Relaxed surfaces of LaPd2Cu (Pnma)

Miller indices refer to the conventional cell with roughly a = 7.5 Å, b = 7.3 Å, c = 5.6 Å. A slab's termination, or an adsorbate's site, needn't be the most stable one. Unless it was free, the lattice is the bulk crystal's, which may come from another functional.

A (110) slab (8 Cu, 8 La and 16 Pd atoms), relaxed in r2SCAN:
32
Lattice="5.533 0 0 0 10.4038 0 0 0 24.7479" pbc="T T F"
Cu 3.531 7.249 7.929
Pd 4.971 9.321 8.154
La 3.475 1.632 8.324
Pd 3.208 4.654 8.452
La 0.719 6.483 8.628
Pd 0.717 3.346 8.748
Cu 0.78 0.822 9.141
Pd 2.211 9.111 9.055
Pd 3.306 6.682 10.434
Cu 4.775 4.573 10.455
Pd 4.886 2.036 10.9
La 4.797 9.295 10.952
Pd 2.334 0.708 11.159
La 2.085 3.785 11.276
Cu 1.953 8.55 11.618
Pd 0.522 6.413 11.693
Cu 3.58 1.854 13.13
Pd 5.011 3.991 13.055
La 3.448 6.618 13.472
Pd 3.199 9.696 13.589
La 0.735 1.108 13.796
Pd 0.647 8.368 13.848
Pd 2.227 3.722 14.314
Cu 0.758 5.831 14.293
Cu 4.753 9.582 15.607
Pd 3.322 1.293 15.693
Pd 4.816 7.057 16
La 4.814 3.921 16.12
Pd 2.325 5.749 16.296
La 2.058 8.772 16.423
Pd 0.562 1.083 16.594
Cu 2.002 3.155 16.819

A (112) slab (20 Cu, 20 La and 40 Pd atoms), relaxed in r2SCAN:
80
Lattice="10.4038 0 0 -0.4397 11.7754 0 0 0 27.488" pbc="T T F"
Pd 9.075 2.941 8.317
Pd 6.165 6.003 8.441
Cu 5.498 10.454 8.519
Cu 8.125 7.691 8.584
Pd 0.273 7.253 8.844
La 3.503 7.256 8.835
La 0.514 10.038 8.841
Cu 6.662 3.55 8.892
La 1.123 3.964 8.934
Pd 7.099 0.985 8.999
La 4.169 1.181 8.978
Cu 9.682 0.66 9.111
Pd 8.007 10.206 9.12
Pd 4.129 4.243 9.15
Pd 8.659 5.358 9.627
Pd 6.009 8.374 9.948
Pd 3.515 10.034 10.057
Pd 1.422 1.224 10.319
Cu 0.389 5.889 10.964
Pd 5.671 2.529 11.114
Cu 3.054 3.044 11.118
La 8.782 2.601 11.211
La 6.072 5.524 11.236
Pd 1.609 8.193 11.218
Pd 2.928 5.632 11.361
La 8.862 8.178 11.401
La 6.157 11.126 11.385
Cu 1.489 10.718 11.468
Pd 9.355 11.249 11.472
Cu 4.153 7.893 11.659
Pd 3.712 0.696 12.048
Pd 0.953 3.782 12.344
Pd 8.966 5.408 12.717
Pd 6.284 8.491 12.971
Cu 5.809 1.331 13.375
Cu 8.128 10.244 13.516
La 1.089 0.96 13.616
Pd 0.299 9.708 13.554
Pd 7.01 3.577 13.73
La 3.338 9.794 13.674
Pd 8.376 1.011 13.758
La 1.204 6.569 13.814
La 3.893 3.628 13.872
Pd 4.244 6.655 13.934
Cu 6.818 6.119 13.972
Cu 9.577 3.256 14.113
Pd 8.662 7.872 14.517
Pd 5.98 10.955 14.771
Pd 4.029 0.806 15.144
Pd 1.27 3.892 15.44
Cu 0.389 8.47 15.829
Pd 5.591 5.114 16.016
Cu 3.053 5.645 16.02
La 8.789 5.237 16.103
La 6.084 8.185 16.087
Pd 1.615 10.731 16.127
La 6.604 1.986 16.277
Pd 2.933 8.17 16.27
La 8.874 10.839 16.252
Cu 1.928 1.544 16.37
Pd 9.715 2.059 16.374
Cu 4.154 10.474 16.524
Pd 3.56 3.363 17.169
Pd 1.027 6.329 17.431
Pd 8.938 7.989 17.54
Pd 6.287 11.005 17.861
Pd 0.853 0.345 18.338
Cu 5.704 3.928 18.377
Pd 6.939 6.157 18.368
La 0.813 3.406 18.51
Pd 8.287 3.603 18.489
La 3.859 0.623 18.554
Cu 8.724 1.037 18.596
La 4.028 6.325 18.647
Pd 4.269 9.11 18.644
La 1.039 9.107 18.653
Cu 6.821 8.672 18.904
Cu 9.448 5.909 18.969
Pd 8.781 10.36 19.047
Pd 6.311 1.647 19.171

A (221) slab (20 Cu, 20 La and 40 Pd atoms), relaxed in r2SCAN:
80
Lattice="10.4038 0 0 4.982 12.2257 0 0 0 26.6865" pbc="T T F"
La 8.841 9.513 8.051
Pd 11.987 9.488 8.146
Cu 4.107 9.289 8.414
Cu 3.022 0.125 8.506
La 11.632 4.588 8.488
Pd 8.63 6.024 8.5
Pd 9.198 3.272 8.612
Pd 4.287 4.817 8.637
Cu 6.803 4.177 8.742
La 13.65 12.145 8.748
Pd 10.569 11.782 8.789
Cu 10.765 7.357 8.896
Pd 6.208 10.622 8.975
Pd 0.944 1.424 9.051
Pd 13.294 7.267 9.335
La 5.977 7.11 9.414
Pd 7.05 2.111 10.225
La 4.019 2.26 10.184
Pd 8.955 7.994 10.598
Pd 8.672 11.021 10.671
Cu 9.577 2.053 10.799
Cu 3.098 5.158 10.809
La 11.597 9.526 10.912
Pd 4.279 9.784 10.887
Pd 5.726 4.666 11.095
Cu 6.82 9.278 11.128
La 8.752 4.866 11.158
Cu 5.825 0.106 11.279
Pd 11.709 3.371 11.288
Pd 11.346 6.422 11.303
Pd 8.357 0.016 11.712
La 6.081 12.198 11.658
Pd 6.973 7.087 12.475
La 3.886 7.236 12.673
Pd 3.703 3.788 12.912
Pd 4.005 0.768 12.963
Cu 9.57 7.146 13.056
La 6.652 2.336 13.216
Cu 13.52 10.147 13.169
Pd 9.731 2.551 13.282
Pd 5.655 9.674 13.404
Cu 1.866 2.079 13.518
La 8.734 9.889 13.471
Cu 5.816 5.079 13.631
Pd 11.381 11.457 13.723
Pd 11.683 8.437 13.775
La 11.5 4.99 14.014
Pd 8.413 5.139 14.211
La 9.305 0.028 15.028
Pd 7.029 12.21 14.975
Pd 4.04 5.804 15.384
Pd 3.677 8.855 15.399
Cu 9.561 12.12 15.407
La 6.634 7.359 15.529
Cu 8.566 2.947 15.558
Pd 9.659 7.56 15.592
Pd 11.107 2.442 15.799
La 3.788 2.699 15.774
Cu 12.288 7.067 15.878
Cu 5.808 10.172 15.888
Pd 6.714 1.204 16.016
Pd 6.431 4.232 16.089
La 11.367 9.966 16.503
Pd 8.336 10.114 16.462
La 9.408 5.116 17.272
Pd 2.092 4.959 17.351
Pd 14.442 10.801 17.635
Pd 9.178 1.604 17.712
Cu 4.621 4.869 17.79
La 1.735 0.08 17.939
Pd 4.817 0.444 17.897
Cu 8.583 8.048 17.944
Pd 11.099 7.408 18.05
Pd 6.188 8.954 18.074
Pd 6.756 6.202 18.186
La 3.754 7.637 18.198
Cu 12.364 12.1 18.181
Cu 11.279 2.936 18.273
Pd 3.399 2.738 18.541
La 6.545 2.713 18.636

A (101) slab (12 Cu, 12 La and 24 Pd atoms), relaxed in r2SCAN:
48
Lattice="7.1994 0 0 0 9.3285 0 0 0 28.1596" pbc="T T F"
La 5.4 7.294 8.014
La 1.8 2.921 8.265
Cu 1.8 5.997 8.492
Pd 4.037 0.654 8.606
Pd 6.762 0.654 8.606
Cu 5.4 2.746 9.211
Pd 3.952 4.863 9.371
Pd 6.847 4.863 9.371
Cu 1.8 0.348 9.696
Pd 0.346 7.59 9.914
Pd 3.253 7.59 9.914
Pd 0.37 2.376 10.794
Pd 3.23 2.376 10.794
Cu 5.4 6.533 10.828
La 5.4 0.25 11.16
La 1.8 5.257 11.432
La 5.4 4.003 12.225
La 1.8 9.108 12.561
Cu 1.8 2.746 12.906
Pd 3.952 6.959 12.879
Pd 6.847 6.959 12.879
Pd 3.961 1.653 13.793
Pd 6.838 1.653 13.793
Cu 5.4 8.856 13.954
Cu 1.8 6.519 14.206
Pd 0.361 4.393 14.367
Pd 3.238 4.393 14.367
Cu 5.4 3.301 15.254
Pd 0.353 8.416 15.28
Pd 3.247 8.416 15.28
La 5.4 6.267 15.598
La 1.8 2.044 15.934
La 5.4 0.789 16.728
La 1.8 5.797 17
Cu 1.8 8.842 17.332
Pd 3.969 3.671 17.365
Pd 6.83 3.671 17.365
Pd 3.946 7.785 18.245
Pd 6.853 7.785 18.245
Cu 5.4 5.699 18.464
Pd 0.352 1.184 18.789
Pd 3.247 1.184 18.789
Cu 1.8 3.301 18.948
Pd 0.438 5.393 19.553
Pd 3.162 5.393 19.553
Cu 5.4 0.05 19.668
La 5.4 3.126 19.895
La 1.8 8.081 20.146

A (211) slab (16 Cu, 16 La and 32 Pd atoms), relaxed in r2SCAN:
64
Lattice="9.08 0 0 -2.3368 11.5495 0 0 0 27.0299" pbc="T T F"
Pd 1.512 1.137 8.089
Cu 4.896 9.967 8.23
Cu 0.883 3.518 8.681
La 2.903 7.786 8.762
Pd -1.774 10.132 8.945
La 4.183 2.207 9.044
Pd 0.348 5.978 9.05
Pd 7.443 3.984 9.1
La 8.079 1.125 9.418
Pd 2.876 10.841 9.533
La 6.956 7.24 9.698
Cu 0.396 11.219 9.679
Pd 2.765 4.734 9.901
Pd 0.553 8.732 9.914
Cu 5.288 4.801 10.15
Pd 1.651 2.021 10.717
Pd 5.052 9.44 10.661
Cu 1.555 6.71 11.167
Pd 4.117 6.809 11.242
Pd 6.159 2.738 11.405
Cu 6.459 0.212 11.593
La -0.13 4.329 11.57
Pd 3.944 0.735 11.754
La -1.336 10.496 11.955
La 2.375 9.345 12.296
Pd -0.552 7.505 12.396
Pd 6.313 5.443 12.538
Cu 6.018 7.988 12.525
Pd 8.481 1.445 12.6
La 3.623 3.893 12.624
Cu 1.972 1.56 13.211
Pd 5.019 10.232 13.414
Pd 1.725 6.202 13.616
Cu 7.108 3.324 13.818
La 5.457 0.991 14.406
Pd 0.599 3.439 14.429
Cu 0.725 8.445 14.504
Pd 0.43 10.991 14.492
Pd -1.785 8.928 14.634
La 4.368 7.089 14.734
La -1.001 5.938 15.074
Pd 5.136 4.149 15.276
Cu 2.62 4.672 15.437
La 0.13 0.554 15.46
Pd 2.921 2.146 15.625
Pd 2.626 9.624 15.788
Cu 5.188 9.723 15.863
Pd 7.429 2.863 16.313
Pd 1.691 6.993 16.369
Cu 3.792 0.083 16.88
Pd 6.315 0.15 17.129
Pd 6.191 7.702 17.116
La -0.212 9.194 17.332
Cu 6.347 5.214 17.351
Pd 3.867 5.593 17.497
La 1.001 3.759 17.612
Pd 1.637 0.9 17.93
La 4.897 2.677 17.986
Pd 6.395 10.456 17.98
Pd -0.563 6.302 18.085
Cu 8.197 1.365 18.349
La 3.84 8.647 18.268
Cu 1.848 6.466 18.8
Pd 7.568 3.747 18.941

A (121) slab (16 Cu, 16 La and 32 Pd atoms), relaxed in r2SCAN:
64
Lattice="9.3285 0 0 2.7649 11.4546 0 0 0 26.9983" pbc="T T F"
Cu 8.922 6.65 7.872
Pd 6.804 5.44 8.383
Cu 3.413 8.353 8.715
La 5.252 3.015 9.023
Pd 1.773 6.458 9.025
La 6.301 8.399 9.024
Pd 3.482 10.967 9.026
Pd 7.757 1.148 9.396
Pd 4.944 0.271 9.554
La 9.121 3.887 9.605
La 10.183 9.522 9.55
Pd 4.442 6.232 9.711
Pd 2.408 1.743 9.853
Cu 2.765 4.261 9.93
Pd 8.51 7.037 10.315
Cu 5.573 10.736 10.524
Cu 6.545 5.236 10.848
Pd 3.703 9.03 11.105
Cu 6.552 0.263 11.504
Pd 7.684 9.623 11.517
Pd 6.926 2.812 11.585
La 0.261 0.564 11.695
La 2.027 6.526 11.872
Pd 4.399 4.423 11.957
Pd 1.635 3.499 12.117
La 4.019 1.439 12.371
Pd 8.536 5.121 12.443
Pd 10.462 9.656 12.505
La 5.81 7.381 12.644
Cu 8.812 7.656 12.795
Pd 5.212 10.397 13.101
Cu 8.843 2.761 13.4
Cu 3.25 8.694 13.598
Pd 6.881 1.057 13.898
Cu 3.281 3.799 14.203
La 6.283 4.073 14.354
Pd 1.632 1.799 14.494
Pd 3.557 6.334 14.556
La 8.074 10.016 14.627
Pd 10.459 7.955 14.881
Pd 7.694 7.032 15.041
La 10.067 4.928 15.126
La 11.832 10.891 15.303
Pd 5.168 8.642 15.413
Pd 4.409 1.831 15.481
Cu 5.542 11.191 15.495
Pd 8.39 2.425 15.893
Cu 5.548 6.218 16.151
Cu 6.52 0.719 16.474
Pd 3.583 4.417 16.684
Cu 9.328 7.193 17.068
Pd 9.685 9.711 17.145
Pd 7.651 5.222 17.287
La 1.911 1.933 17.448
La 2.973 7.568 17.394
Pd 7.15 11.184 17.444
Pd 4.337 10.307 17.603
Pd 8.611 0.488 17.972
La 5.792 3.056 17.974
Pd 10.32 4.996 17.973
La 6.841 8.44 17.975
Cu 8.681 3.101 18.283
Pd 5.289 6.015 18.616
Cu 3.171 4.805 19.126

A (131) slab (20 Cu, 20 La and 40 Pd atoms), relaxed in r2SCAN:
80
Lattice="9.3285 0 0 -0.5168 15.1798 0 0 0 25.5478" pbc="T T F"
La 7.999 13.229 7.928
Pd 7.696 1.945 8.213
Cu 9.142 4.592 8.162
Pd 1.65 2.768 8.523
Pd 3.46 10.036 8.494
Pd 1.209 11.689 8.516
La 2.651 14.197 8.472
Cu 3.451 7.405 8.644
Cu 5.756 14.918 8.563
Pd 6.768 4.532 8.823
Pd 7.657 10.702 8.806
La 6.354 7.453 8.893
Pd 5.215 12.391 8.898
Cu 0.439 0.618 8.96
Pd 1.829 5.561 9.28
La 0.886 8.59 9.29
La 5.228 2.333 9.787
Cu 5.524 10.023 10.01
Pd 4.454 5.547 10.055
Pd 8.566 6.272 10.293
Pd 0.297 13.71 10.354
Pd 7.743 0.225 10.564
Pd 2.462 0.961 10.589
La 9.038 3.081 10.585
Cu 2.735 3.54 10.656
Cu -0.04 11.156 10.714
Pd 4.458 14.584 10.773
Pd 3.649 8.431 10.913
La 3.017 11.446 10.962
Pd 7.667 9.104 11.113
Cu 6.573 4.727 11.326
La 6.784 12.497 11.451
Cu 2.306 14.012 12.075
La 1.982 6.112 12.174
Pd 1.128 9.341 12.158
Pd 6.831 2.422 12.501
Pd 4.385 4.145 12.549
La 5.759 7.129 12.622
Pd 5.192 10.143 12.623
Cu 8.761 7.405 12.664
La 0.287 0.208 12.926
Pd 0.338 12.373 12.925
Cu 6.097 15.111 12.884
Pd 1.661 3.192 12.999
Pd 8.544 4.915 13.047
La 4.064 1.225 13.374
Pd 4.402 13.175 13.389
Cu 3.224 8.504 13.473
La 8.074 10.019 14.097
Cu 8.802 2.609 14.221
Pd 7.191 13.412 14.434
La 2.512 11.07 14.586
Pd 1.881 14.086 14.635
Pd 1.072 7.932 14.775
Cu 5.569 11.36 14.834
Cu 3.312 3.797 14.892
La 6.337 4.256 14.963
Pd 3.585 6.375 14.959
Pd 7.632 7.111 14.984
Pd 5.233 8.806 15.194
Pd 6.809 1.064 15.255
Pd 1.593 1.789 15.493
Cu 0.006 12.493 15.537
La 0.819 5.003 15.761
Pd 4.217 1.775 16.268
La 4.644 13.926 16.258
Cu 5.608 6.719 16.588
Pd 8.607 2.804 16.724
Pd 0.314 10.126 16.65
Pd 7.201 11.814 16.742
La 8.505 15.063 16.654
Cu 2.079 15.111 16.904
Pd 4.397 4.568 17.025
Cu -0.226 7.598 16.985
Pd 4.321 10.827 17.032
La 2.878 8.319 17.076
Pd 2.07 12.48 17.053
Pd 7.679 5.392 17.334
Cu 6.233 2.745 17.386
La 6.859 9.287 17.62

A (011) slab (12 Cu, 12 La and 24 Pd atoms), relaxed in r2SCAN:
48
Lattice="7.5104 0 0 0 9.08 0 0 0 27.7328" pbc="T T F"
La 7.291 0.951 8.018
La 3.975 5.491 8.018
Pd 2.633 3.2 8.217
Pd 1.122 7.74 8.217
Cu 4.666 1.924 8.897
Cu 6.6 6.464 8.897
Pd 6.177 3.977 9.322
Pd 5.089 8.517 9.322
Pd 2.487 0.721 9.658
Pd 1.269 5.261 9.658
Cu 0.859 2.717 9.947
Cu 2.896 7.257 9.947
Pd 6.231 1.629 10.968
Pd 5.034 6.169 10.968
La 3.548 3.502 11.17
La 0.207 8.042 11.17
La 7.266 4.356 12.208
La 4 8.896 12.208
Pd 1.325 1.71 12.285
Pd 2.43 6.25 12.285
Cu 6.634 0.761 13.393
Cu 4.631 5.301 13.393
Pd 5.075 2.767 13.686
Pd 6.191 7.307 13.686
Pd 2.436 3.976 14.047
Pd 1.32 8.516 14.047
Cu 2.879 1.442 14.34
Cu 0.876 5.982 14.34
Pd 5.08 0.493 15.448
Pd 6.185 5.033 15.448
La 0.245 2.387 15.525
La 3.51 6.927 15.525
La 3.962 3.241 16.563
La 7.304 7.781 16.563
Pd 2.476 0.575 16.765
Pd 1.279 5.115 16.765
Cu 6.651 4.026 17.786
Cu 4.615 8.566 17.786
Pd 6.242 1.482 18.075
Pd 5.024 6.022 18.075
Pd 1.334 2.766 18.411
Pd 2.422 7.306 18.411
Cu 0.91 0.279 18.835
Cu 2.845 4.819 18.835
Pd 4.877 3.543 19.515
Pd 6.388 8.083 19.515
La 3.535 1.252 19.715
La 0.22 5.792 19.715

A (102) slab (16 Cu, 16 La and 32 Pd atoms), relaxed in r2SCAN:
64
Lattice="7.1994 0 0 0 16.0075 0 0 0 25.532" pbc="T T F"
Cu 1.8 12.098 7.992
Cu 1.8 15.958 8.047
La 1.8 9.05 8.445
La 1.8 4.891 8.535
Pd 0.395 1.958 8.858
Pd 3.204 1.958 8.858
Pd 0.412 14.014 8.992
Pd 3.188 14.014 8.992
Pd 3.948 11.119 9.052
Pd 6.851 11.119 9.052
La 5.4 15.985 9.12
Pd 3.978 6.741 9.23
Pd 6.821 6.741 9.23
Cu 5.4 8.978 9.359
La 5.4 3.928 9.539
Cu 5.4 13.135 9.786
Cu 1.8 6.94 10.629
Cu 1.8 3.021 10.663
La 1.8 12.035 10.932
Pd 0.331 9.048 10.985
Pd 3.269 9.048 10.985
La 1.8 15.997 10.988
Pd 0.355 4.969 11.472
Pd 3.245 4.969 11.472
Pd 3.984 2.172 11.659
Pd 6.815 2.172 11.659
Pd 3.959 14.013 11.808
Pd 6.84 14.013 11.808
La 5.4 7.122 11.942
La 5.4 11.077 11.86
Cu 5.4 0.122 12.185
Cu 5.4 4.185 12.615
Cu 1.8 9.91 12.917
Cu 1.8 13.973 13.347
La 1.8 6.973 13.59
Pd 0.359 0.082 13.724
Pd 3.24 0.082 13.724
La 1.8 3.018 13.672
Pd 0.384 11.923 13.873
Pd 3.215 11.923 13.873
Pd 3.954 9.126 14.06
Pd 6.845 9.126 14.06
Pd 3.931 5.047 14.548
Pd 6.868 5.047 14.548
La 5.4 14.105 14.544
La 5.4 2.06 14.6
Cu 5.4 7.155 14.903
Cu 5.4 11.074 14.869
Cu 1.8 0.96 15.746
La 1.8 10.167 15.993
Cu 1.8 5.117 16.173
Pd 0.379 7.354 16.302
Pd 3.221 7.354 16.302
La 1.8 14.117 16.412
Pd 4.012 0.081 16.54
Pd 6.788 0.081 16.54
Pd 0.349 2.976 16.48
Pd 3.251 2.976 16.48
Pd 3.995 12.137 16.674
Pd 6.804 12.137 16.674
La 5.4 9.204 16.997
La 5.4 5.045 17.087
Cu 5.4 1.997 17.54
Cu 5.4 14.144 17.485

A (100) slab (8 Cu, 8 La and 16 Pd atoms), relaxed in r2SCAN:
32
Lattice="5.533 0 0 0 7.1994 0 0 0 30.1583" pbc="T T F"
La 0.662 1.8 8.044
Cu 1.923 5.4 8.454
Pd 3.105 0.411 8.962
Pd 3.105 3.189 8.962
Pd 0.536 3.935 10.023
Pd 0.536 6.864 10.023
Cu 4.674 1.8 10.46
La 3.468 5.4 10.952
La 2.012 1.8 11.616
Cu 0.798 5.4 12.209
Pd 4.945 0.343 12.607
Pd 4.945 3.256 12.607
Pd 2.239 3.964 13.773
Pd 2.239 6.835 13.773
Cu 3.583 1.8 14.215
La 4.809 5.4 14.814
La 0.724 1.8 15.345
Cu 1.95 5.4 15.943
Pd 3.294 0.365 16.385
Pd 3.294 3.235 16.385
Pd 0.588 3.943 17.551
Pd 0.588 6.856 17.551
Cu 4.735 1.8 17.949
La 3.521 5.4 18.542
La 2.065 1.8 19.206
Cu 0.859 5.4 19.698
Pd 4.997 0.335 20.135
Pd 4.997 3.264 20.135
Pd 2.428 4.011 21.196
Pd 2.428 6.788 21.196
Cu 3.61 1.8 21.705
La 4.871 5.4 22.114

A (211) slab (16 Cu, 16 La and 32 Pd atoms), relaxed in r2SCAN with the first 28 atoms held:
64
Lattice="9.08 0 0 -2.3368 11.5495 0 0 0 26.7" pbc="T T F"
Pd 3.99 1.903 11.534
Pd 3.84 9.43 11.544
Cu 4.118 6.882 11.647
La 6.57 11.016 11.572
Pd 1.585 7.35 11.814
La 7.738 5.568 11.953
La 2.377 4.43 12.266
Pd 8.53 2.648 12.405
Cu 5.997 3.117 12.573
La 1.208 10.532 12.648
Pd 6.275 0.569 12.676
Pd 6.125 8.096 12.685
Cu -0.422 8.189 13.174
Pd 1.735 1.314 13.547
Pd 5.009 5.351 13.526
Cu 4.829 10.026 13.898
Pd 0.469 6.097 14.397
La 3.198 7.684 14.424
Pd -1.718 10.119 14.387
Cu 0.746 3.549 14.5
Pd 7.293 4.017 14.667
La 4.366 2.236 14.806
La 8.085 1.097 15.119
Pd 2.822 10.865 15.258
Cu 0.289 11.334 15.426
Pd 2.753 4.763 15.538
La 6.917 7.199 15.501
Pd 0.566 8.786 15.529
Pd 4.843 0.8 8.132
Pd -0.831 7.833 8.117
Cu 4.892 5.129 8.286
La 2.992 2.81 8.723
Cu -1.541 10.197 8.707
Pd 0.25 1.096 9.033
Pd 7.296 5.305 8.984
La 1.861 8.939 9.055
Pd 4.969 10.662 9.068
La 5.713 7.833 9.466
La 6.872 2.376 9.649
Pd 2.888 6.033 9.559
Cu 0.406 6.361 9.697
Pd 0.557 3.854 9.868
Pd 0.412 11.412 9.851
Cu 2.943 11.487 10.385
Pd 5.022 4.562 10.716
Pd -0.688 8.713 10.714
Cu 1.49 1.818 11.095
Cu 5.285 4.817 15.981
Pd 1.759 2.124 16.355
Pd 5.035 9.552 16.434
Cu 1.477 6.684 16.794
Pd 3.996 6.822 17.122
Pd 6.13 2.748 17.284
La -0.231 4.317 17.29
Cu 6.479 0.241 17.421
Pd 3.956 0.692 17.497
La -1.49 10.474 17.561
Pd -0.628 7.642 17.911
La 2.38 9.373 17.875
Pd 8.571 1.512 18.087
Pd 6.474 5.549 18.088
La 3.737 3.874 18.233
Cu 5.924 8.001 18.247
Cu 1.925 1.541 18.771

A (121) slab (16 Cu, 16 La and 32 Pd atoms), relaxed in r2SCAN:
64
Lattice="9.3285 0 0 2.7649 11.4546 0 0 0 26.6804" pbc="T T F"
Cu 0.33 1.351 8.181
Pd 6.951 5.595 8.256
Cu 3.315 8.12 8.63
Pd 3.906 10.568 8.744
La 5.231 3.075 8.796
Pd 1.558 6.33 8.921
La 6.239 8.451 8.872
Pd 7.43 1.255 9.138
Pd 4.861 0.195 9.376
La 10.19 9.536 9.398
La 9.081 4.014 9.515
Pd 4.403 6.065 9.476
Pd 2.432 1.653 9.591
Cu 2.736 4.17 9.759
Pd 8.479 7.121 10.1
Cu 5.618 10.697 10.562
Cu 6.505 5.272 10.673
Pd 3.656 9.028 10.994
Cu 6.531 0.27 11.291
La 0.243 0.629 11.387
Pd 6.904 2.856 11.436
Pd 7.747 9.626 11.412
La 2.037 6.517 11.687
Pd 4.377 4.432 11.831
Pd 1.638 3.469 11.952
La 4.044 1.458 12.203
Pd 8.474 5.188 12.327
Pd 10.505 9.73 12.371
La 5.824 7.417 12.501
Cu 8.877 7.689 12.62
Pd 5.091 10.449 13.036
Cu 8.857 2.792 13.2
Cu 3.237 8.662 13.481
Pd 7.002 1.005 13.644
Cu 3.216 3.765 14.061
La 6.27 4.038 14.18
Pd 1.588 1.725 14.309
Pd 3.619 6.267 14.353
La 8.05 9.997 14.478
Pd 10.455 7.985 14.728
Pd 7.717 7.022 14.849
La 10.056 4.938 14.993
Pd 5.189 8.599 15.245
Pd 4.346 1.828 15.269
La 11.85 10.826 15.294
Cu 5.562 11.185 15.389
Pd 8.437 2.427 15.687
Cu 5.589 6.183 16.008
Cu 6.475 0.757 16.118
Pd 3.614 4.333 16.58
Cu 9.358 7.284 16.921
Pd 9.662 9.802 17.09
Pd 7.691 5.39 17.204
La 3.012 7.44 17.166
La 1.903 1.918 17.283
Pd 7.232 11.26 17.305
Pd 4.663 10.2 17.542
La 5.854 3.004 17.808
Pd 10.535 5.124 17.76
Pd 8.188 0.886 17.936
La 6.862 8.379 17.885
Cu 8.778 3.334 18.05
Pd 5.142 5.859 18.425
Cu 11.763 10.104 18.499
